Relaxed structures from a DFT study of the reaction O-H* + AlMe2(OiPr) → O-AlMe(OiPr)* + CH4 (first ligand exchange) on amorphous Ta2O5 with 4.7 OH per nm²

They can include metastable forms and reference structures, such as a clean host or a free molecule. Learned potentials proposed many of the starting structures, and made any amorphous part.

A slab (AlC4H21O67Ta24), relaxed in r2SCAN+rVV10 with the first 49 atoms held:
117
Lattice="11.1278 0 0 -0.443 11.4116 0 0 0 27.5" pbc="T T F"
H 3.724 9.519 6
H 2.882 7.387 6.176
O 2.842 9.295 6.318
O 2.924 6.495 6.567
H 0.595 9.244 6.573
H 1.854 0.684 7.546
O 0.745 9.534 7.479
H 6.773 5.905 7.679
O 9.882 7.999 7.74
O 7.698 6.181 7.752
O 4.599 10.292 7.785
O 2.536 0.328 8.125
O 4.84 5.154 8.054
Ta 2.679 9.712 8.248
Ta 3.183 6.081 8.387
O 7.596 0.341 8.471
O 9.711 10.951 8.577
H 5.228 4.592 8.747
O 1.61 5.16 8.701
O 10.525 2.332 8.774
O 10.202 5.142 8.752
Ta 9.133 6.652 8.841
O 3.209 7.957 8.753
Ta 5.841 0.005 9.033
O 1.934 2.64 8.963
Ta 10.502 9.309 9.037
O 4.866 1.625 9.154
Ta 9.224 1.087 9.33
Ta 0.372 3.85 9.551
O 7.918 2.576 9.663
O 1.227 9.526 9.707
Ta 3.028 1.444 9.814
O 8.508 8.423 9.819
O 3.427 10.754 9.916
O -0.254 7.551 10.128
O 3.652 5.792 10.381
O 8.093 5.994 10.474
O 5.946 4.169 10.618
O 5.814 10.594 10.649
Ta 7.89 4.029 10.814
O 9.86 3.814 10.904
O 9.649 0.663 11.041
O 5.704 8.032 10.97
O 10.435 9.963 11.014
O 1.763 1.004 11.234
O 3.557 2.826 11.165
O 1.224 3.877 11.188
Ta 7.494 7.897 11.373
O 2.809 8.551 11.393
Ta 4.323 4.611 11.551
Ta 0.793 8.412 11.57
Ta 4.359 9.534 11.554
Ta -0.227 11.399 12.234
O 1.279 6.783 12.468
O 7.717 9.38 12.487
O 3.779 11.168 12.522
O -0.039 2.029 12.554
O 8.001 3.519 12.591
Ta 1.951 2.718 12.712
O 10.231 8.072 12.743
O 0.989 9.986 12.718
O 5.374 5.524 12.861
Ta 10.034 3.577 12.993
O 2.919 4.603 12.958
O 9.99 5.416 12.976
O 7.718 6.8 12.98
O 4.874 8.999 13.322
O 3.586 2.27 13.651
O 9.663 11.109 13.692
O 1.624 0.877 13.783
O 0.797 3.906 13.857
Ta 3.474 0.378 14.087
Ta 1.747 5.811 14.084
Ta 9.649 6.973 14.098
Ta 8.18 10.12 14.209
Ta 6.514 5.916 14.299
O 6.618 11.139 14.294
O 2.999 7.185 14.441
O 9.396 3.137 14.748
O 2.862 10.018 14.939
O 0.138 6.593 14.953
O 8.667 8.441 14.976
Ta 4.102 8.604 15.011
O 8.33 5.63 15.133
O 6.259 4.247 15.23
O 5.687 7.231 15.195
O 4.763 0.745 15.504
O 2.394 5.157 15.826
Ta 7.955 3.668 15.853
Ta 6.453 0.208 16.158
O 7.333 1.929 16.168
H 2.063 4.341 16.212
O 7.967 10.684 16.221
O 5.279 9.643 16.288
H 3.373 6.915 16.954
O 3.712 7.822 16.962
H 8.306 10.165 16.955
H 7.432 7.502 17.359
O 8.446 4.182 17.592
H 2.552 10.377 17.556
Al 5.149 8.581 17.78
O 6.311 0.174 18.024
H 8.368 5.073 17.953
H 6.359 6.399 18.222
C 6.692 7.443 18.163
H 3.584 0.357 18.482
C 2.603 10.82 18.552
H 5.413 10.918 18.62
H 1.583 11.029 18.884
H 7.18 7.682 19.111
O 4.627 9.587 19.1
C 3.298 9.887 19.533
H 2.734 8.946 19.58
H 4.381 0.011 20.896
C 3.378 10.485 20.925
H 2.381 10.692 21.317
H 3.887 9.802 21.605

A slab (AlC4H21O67Ta24), relaxed in r2SCAN+rVV10 with the first 49 atoms held:
117
Lattice="11.1278 0 0 -0.443 11.4116 0 0 0 27.5" pbc="T T F"
H 3.724 9.519 6
H 2.882 7.387 6.176
O 2.842 9.295 6.318
O 2.924 6.495 6.567
H 0.595 9.244 6.573
H 1.854 0.684 7.546
O 0.745 9.534 7.479
H 6.773 5.905 7.679
O 9.882 7.999 7.74
O 7.698 6.181 7.752
O 4.599 10.291 7.785
O 2.536 0.328 8.125
O 4.84 5.154 8.054
Ta 2.679 9.712 8.248
Ta 3.183 6.081 8.387
O 7.596 0.341 8.471
O 9.711 10.951 8.577
H 5.228 4.593 8.747
O 1.61 5.16 8.701
O 10.525 2.332 8.774
O 10.202 5.142 8.752
Ta 9.133 6.652 8.841
O 3.209 7.957 8.753
Ta 5.841 0.005 9.033
O 1.934 2.64 8.963
Ta 10.502 9.309 9.037
O 4.866 1.625 9.154
Ta 9.224 1.087 9.33
Ta 0.371 3.85 9.551
O 7.918 2.576 9.663
O 1.227 9.525 9.707
Ta 3.028 1.444 9.814
O 8.508 8.423 9.819
O 3.427 10.754 9.916
O -0.254 7.551 10.129
O 3.652 5.793 10.381
O 8.093 5.995 10.474
O 5.946 4.169 10.618
O 5.814 10.594 10.649
Ta 7.89 4.029 10.814
O 9.86 3.814 10.904
O 9.649 0.663 11.041
O 5.704 8.032 10.97
O 10.435 9.963 11.014
O 1.763 1.004 11.234
O 3.557 2.826 11.165
O 1.224 3.877 11.188
Ta 7.494 7.897 11.373
O 2.809 8.551 11.393
Ta 4.324 4.613 11.554
Ta 0.794 8.412 11.571
Ta 4.36 9.531 11.554
Ta -0.23 11.401 12.233
O -0.04 2.03 12.544
O 1.286 6.787 12.473
O 7.717 9.381 12.484
O 3.773 11.164 12.515
O 8.002 3.521 12.591
Ta 1.95 2.718 12.708
O 10.235 8.073 12.745
O 0.993 9.989 12.715
O 5.373 5.527 12.868
Ta 10.039 3.582 12.986
O 2.919 4.601 12.957
O 9.991 5.421 12.973
O 7.716 6.801 12.983
O 4.868 8.995 13.324
O 3.577 2.26 13.645
O 9.662 11.109 13.693
O 1.607 0.876 13.783
O 0.795 3.906 13.854
Ta 3.452 0.364 14.076
Ta 1.744 5.806 14.089
Ta 9.648 6.975 14.099
Ta 8.175 10.124 14.206
Ta 6.508 5.921 14.311
O 6.615 11.153 14.271
O 2.996 7.181 14.463
O 9.409 3.128 14.74
O 2.855 10.012 14.936
O 0.137 6.592 14.953
O 8.661 8.443 14.97
Ta 4.102 8.598 15.016
O 8.336 5.619 15.13
O 5.691 7.247 15.207
O 6.248 4.269 15.252
O 4.744 0.753 15.484
Ta 7.967 3.669 15.835
O 2.391 5.132 15.82
Ta 6.431 0.214 16.127
O 7.325 1.939 16.105
H 2.079 4.301 16.186
O 7.942 10.671 16.22
O 5.254 9.684 16.284
H 8.217 10.083 16.931
H 3.386 6.949 17.007
O 3.717 7.857 16.984
H 7.381 7.583 17.442
H 2.568 10.66 17.435
O 8.454 4.103 17.599
Al 5.103 8.69 17.823
O 6.3 0.245 18.003
C 6.71 7.708 18.297
H 8.328 3.564 18.383
H 3.512 0.557 18.522
C 2.525 11.022 18.464
H 5.339 11.04 18.601
H 6.487 6.701 18.663
H 1.479 11.212 18.714
H 7.269 8.204 19.097
O 4.485 9.728 19.076
H 2.554 9.072 19.341
C 3.127 10.006 19.422
C 3.089 10.485 20.86
H 4.091 0.008 20.957
H 2.062 10.663 21.184
H 3.542 9.746 21.521
